Relaxed structures: I4/mcm W5Si3(100) on I4/mcm CuAl2(101)

2 cells of W5Si3(100) on 4 of CuAl2(101), with [001] along [1-1-1]; the film is strained by −1.0% and −1.8% in the plane and +1.1% along its normal. The learned potential PET-MAD placed the film on the substrate, for up to three pairs of terminations. DFT then relaxed up to 6 Å on each side of the interface, with the rest of the substrate held and the rest of the film rigid, and the same atoms of each slab alone.

The interface (56 Al, 28 Cu, 36 Si and 60 W atoms), relaxed in r2SCAN+rVV10:
180
Lattice="4.8661 0 0 -0.1485 18.884 0 0 0 40.32" pbc="T T F"
Al 2.138 3.752 6.657
Al 3.317 8.473 6.657
Al 4.497 13.194 6.657
Al 0.81 17.915 6.657
Cu 1.773 1.366 6.852
Cu 2.953 6.087 6.852
Cu 4.132 10.808 6.852
Cu 0.445 15.529 6.852
Al 4.228 1.976 7.229
Al 0.541 6.697 7.229
Al 1.721 11.418 7.229
Al 2.9 16.139 7.229
Al 4.152 4.458 8.418
Al 0.466 9.18 8.418
Al 1.645 13.9 8.418
Al 2.825 18.622 8.418
Cu 0.515 0.364 8.774
Cu 1.694 5.085 8.774
Cu 2.874 9.806 8.774
Cu 4.053 14.527 8.774
Al 1.701 2.562 9.132
Al 2.881 7.283 9.132
Al 4.06 12.004 9.132
Al 0.373 16.725 9.132
Al 4.077 1.953 10.284
Al 0.391 6.674 10.284
Al 1.57 11.395 10.284
Al 2.75 16.116 10.284
Cu 0.468 4.157 10.647
Cu 1.647 8.878 10.647
Cu 2.827 13.599 10.647
Cu 4.006 18.32 10.647
Al 1.725 0.112 10.972
Al 2.905 4.833 10.972
Al 4.084 9.554 10.972
Al 0.397 14.275 10.972
Al 1.695 2.533 12.157
Al 2.874 7.254 12.157
Al 4.054 11.975 12.157
Al 0.367 16.696 12.157
Cu 4.128 3.223 12.497
Cu 0.441 7.944 12.497
Cu 1.621 12.665 12.497
Cu 2.8 17.387 12.497
Al 4.208 0.696 12.837
Al 0.521 5.417 12.837
Al 1.701 10.138 12.837
Al 2.88 14.859 12.837
Al 0.355 14.297 13.925
Al 2.868 4.83 14.018
Al 4.055 9.539 14.046
Al 1.655 0.126 14.155
Cu 0.395 11.714 14.327
Cu 2.895 2.263 14.374
Cu 4.092 7.033 14.408
Cu 1.624 16.497 14.391
Al 1.72 7.671 14.561
Al 2.867 12.436 14.649
Al 4.073 17.183 14.612
Al 0.478 2.872 14.677
Al 0.517 5.441 15.735
Al 1.667 10.121 15.683
Al 2.829 14.849 15.909
Al 4.092 0.66 16.026
Cu 0.412 15.438 16.165
Cu 2.91 6.058 16.394
Cu 4.176 10.816 16.355
Al 0.377 13.085 16.366
Cu 1.615 1.371 16.529
Al 2.777 3.558 16.489
Al 3.76 8.393 16.621
Al 1.531 17.786 16.733
Cu 0.352 3.497 17.076
Al 1.256 7.735 17.134
Al 3.97 17.064 17.23
Al 2.828 12.499 17.483
Cu 2.499 10.048 17.941
Cu 1.481 5.333 18.325
Cu 3.862 14.657 18.311
Al 4.012 1.928 18.408
Al 1.455 14.552 18.453
Al 3.874 4.92 18.576
Al 0.515 11.721 18.61
Al 1.6 2.864 19.058
W 0.142 9.051 19.133
W 0.19 18.485 19.143
W 2.739 7.61 19.207
W 2.501 17.081 19.275
Si 2.691 0.598 20.049
Si 0.299 6.65 19.983
Si 0.056 16.062 19.996
Si 2.605 10.017 20.163
W 2.681 5.656 20.948
W 0.282 1.478 20.992
W 2.553 15.136 20.995
W 0.151 10.891 21.076
Si 3.887 3.559 21.523
Si 1.352 13.024 21.471
Si 3.785 13.023 21.506
Si 1.454 3.587 21.609
W 1.416 8.288 21.714
W 3.849 8.272 21.739
W 1.322 17.739 21.743
W 3.761 17.761 21.723
W 0.219 5.688 22.432
W 0.122 15.135 22.441
W 2.695 1.447 22.484
W 2.59 10.922 22.481
Si 2.627 6.682 23.336
Si 2.557 16.139 23.346
Si 0.259 0.453 23.354
Si 0.175 9.877 23.374
W 0.153 12.351 23.835
W 2.572 13.69 23.836
W 0.228 2.889 23.86
W 2.672 4.247 23.861
W 0.199 7.553 24.396
W 2.613 9.015 24.392
W 0.109 17.006 24.385
W 2.539 18.461 24.401
Si 0.219 5.153 24.929
Si 2.59 11.435 24.946
Si 0.138 14.599 24.932
Si 2.663 1.992 24.951
W 0.244 0.968 25.813
W 2.636 6.185 25.818
W 0.17 10.41 25.813
W 2.561 15.627 25.818
W 1.439 3.574 26.559
W 3.874 3.577 26.558
Si 1.403 8.299 26.56
Si 3.836 8.299 26.56
W 1.364 13.016 26.559
W 3.8 13.019 26.558
Si 1.329 17.741 26.56
Si 3.762 17.741 26.56
W 2.68 0.97 27.306
W 0.2 6.184 27.301
W 2.606 10.412 27.306
W 0.126 15.625 27.301
Si 0.235 1.982 28.185
Si 2.644 5.169 28.184
Si 0.16 11.424 28.185
Si 2.57 14.611 28.184
W 2.625 7.581 28.702
W 0.183 9.015 28.706
W 2.551 17.023 28.702
W 0.109 18.457 28.706
W 2.662 2.931 29.312
W 0.218 4.221 29.309
W 2.588 12.373 29.312
W 0.144 13.663 29.309
Si 2.692 0.47 29.717
Si 0.193 6.681 29.715
Si 2.618 9.912 29.717
Si 0.119 16.123 29.715
W 0.244 1.499 30.664
W 2.636 5.657 30.657
W 0.17 10.941 30.664
W 2.562 15.099 30.657
W 1.405 8.297 31.322
W 3.838 8.295 31.329
W 1.331 17.739 31.322
W 3.763 17.737 31.329
Si 1.44 3.577 31.723
Si 3.873 3.578 31.702
Si 1.366 13.019 31.723
Si 3.798 13.02 31.702
W 2.677 1.39 32.046
W 0.208 5.764 32.045
W 2.603 10.832 32.046
W 0.134 15.206 32.045
Si 0.259 0.656 33.081
Si 2.633 6.49 33.076
Si 0.184 10.098 33.081
Si 2.559 15.932 33.076
W 0.193 7.68 33.737
W 2.622 8.914 33.738
W 0.119 17.122 33.737
W 2.548 18.356 33.738

The strained slab of I4/mcm W5Si3(100) alone (36 Si and 60 W atoms), relaxed in r2SCAN+rVV10:
96
Lattice="4.8661 0 0 -0.1485 18.884 0 0 0 28" pbc="T T F"
W 2.556 7.612 6.823
W 0.117 8.973 6.823
W 2.482 17.053 6.823
W 0.043 18.415 6.823
Si 2.62 0.629 7.366
Si 0.128 6.514 7.366
Si 2.546 10.071 7.366
Si 0.053 15.956 7.366
W 0.173 1.408 8.506
W 2.575 5.736 8.507
W 0.098 10.85 8.506
W 2.501 15.178 8.507
Si 1.374 3.572 8.877
Si 3.807 3.572 8.87
Si 1.3 13.014 8.877
Si 3.732 13.014 8.87
W 1.337 8.292 9.178
W 3.77 8.292 9.187
W 1.263 17.734 9.178
W 3.695 17.734 9.187
W 2.608 1.463 9.868
W 0.14 5.681 9.868
W 2.534 10.905 9.868
W 0.065 15.123 9.868
Si 0.189 0.454 10.819
Si 2.558 6.689 10.821
Si 0.115 9.895 10.819
Si 2.484 16.131 10.821
W 0.164 2.917 11.257
W 2.584 4.227 11.259
W 0.09 12.359 11.257
W 2.51 13.669 11.259
W 0.126 7.559 11.829
W 2.548 9.027 11.829
W 0.051 17.001 11.829
W 2.474 18.468 11.829
Si 2.601 1.992 12.373
Si 0.149 5.151 12.372
Si 2.526 11.434 12.373
Si 0.075 14.593 12.372
W 0.178 0.964 13.253
W 2.57 6.181 13.258
W 0.104 10.406 13.253
W 2.496 15.623 13.258
W 1.373 3.57 14
W 3.808 3.573 13.998
Si 1.337 8.295 14
Si 3.77 8.295 14
W 1.298 13.012 14
W 3.734 13.015 13.998
Si 1.263 17.737 14
Si 3.696 17.737 14
W 2.614 0.966 14.746
W 0.134 6.179 14.741
W 2.54 10.408 14.746
W 0.06 15.621 14.741
Si 0.169 1.978 15.625
Si 2.578 5.165 15.624
Si 0.094 11.42 15.625
Si 2.504 14.607 15.624
W 2.559 7.577 16.142
W 0.117 9.011 16.146
W 2.485 17.019 16.142
W 0.043 18.453 16.146
W 0.152 4.217 16.749
W 0.078 13.659 16.749
W 2.596 2.927 16.752
W 2.522 12.369 16.752
Si 2.626 0.466 17.158
Si 0.127 6.677 17.156
Si 2.552 9.908 17.158
Si 0.053 16.119 17.156
W 0.178 1.494 18.105
W 2.57 5.653 18.097
W 0.104 10.936 18.105
W 2.496 15.095 18.097
W 1.339 8.293 18.762
W 3.772 8.291 18.769
W 1.265 17.735 18.762
W 3.697 17.733 18.769
Si 3.807 3.574 19.142
Si 3.732 13.016 19.142
Si 1.374 3.573 19.163
Si 1.3 13.015 19.163
W 2.611 1.386 19.486
W 0.142 5.76 19.485
W 2.537 10.828 19.486
W 0.068 15.202 19.485
Si 0.193 0.652 20.522
Si 2.567 6.485 20.516
Si 0.119 10.094 20.522
Si 2.493 15.928 20.516
W 0.127 7.675 21.177
W 2.556 8.91 21.178
W 0.053 17.117 21.177
W 2.482 18.352 21.178
